Relaxed point defects in Y2Ir6B (Fm-3m)

Each is one defect in a periodic cell, named by the atoms that it adds and removes. Nearby atoms may have rearranged, and its site needn't be the most stable one. Unless it was free, the lattice is the bulk crystal's, which may come from another functional.

One Y vacancy (B6Ir36Y11), relaxed in r2SCAN:
53
Lattice="8.203 -4.1015 4.1015 8.203 4.1015 -4.1015 -4.1015 4.1015 8.203" pbc="T T T"
Y 6.163 2.059 -2.044
Ir 8.295 4.229 -1.972
Ir 6.075 0.017 0.011
B 8.205 0.01 0.009
Ir 14.274 0.006 0.01
Ir 12.307 1.997 -0.003
Ir 8.228 2.145 -0.015
Ir 6.231 4.148 -0.036
Ir 2.117 0.078 0.086
Ir 4.032 1.996 0.07
Y 10.253 -2.043 2.044
Ir 3.996 0.1 1.972
Ir 12.329 0.055 1.995
Y 6.177 2.084 2.015
Y 10.274 2.07 2.038
Ir 8.221 4.13 1.959
Y 6.142 -2.044 2.051
Ir 8.224 0.003 2.142
Ir 2.02 2.093 2.052
Ir 3.973 4.024 2.129
Y 6.141 6.155 2.06
Ir 6.246 0.019 4.035
Ir 2.004 0.088 4.013
Ir 8.209 1.988 4.017
Ir 4.031 2.12 4.027
Ir 2.081 3.994 4.043
B 4.138 -0.003 4.119
B 12.309 0.031 4.1
Ir 0.114 2.017 4.052
Ir 12.301 2.141 4.115
Ir 6.061 4.075 4.094
B 8.186 4.118 4.097
Ir 10.307 4.106 4.113
Ir 4.066 6.068 4.078
Ir 8.307 -1.958 4.177
Ir 10.161 -0.089 4.182
Y 6.215 -1.939 6.148
Y 6.232 1.972 6.141
Ir 4.115 4.066 6.08
Y 6.135 6.118 6.138
Ir 4.117 0.015 6.221
Y 10.151 1.999 6.152
Y 2.057 2.058 6.197
Ir -0.003 4.112 6.191
Ir 8.195 4.087 6.219
B 8.17 0.031 8.102
Ir 4.113 1.986 8.207
Ir -0.015 2.144 8.211
Ir 6.226 4.089 8.186
B 12.284 4.092 8.209
Ir 6.091 0.014 8.259
Ir 8.196 2.11 8.256
Ir 4.051 -0.014 10.211
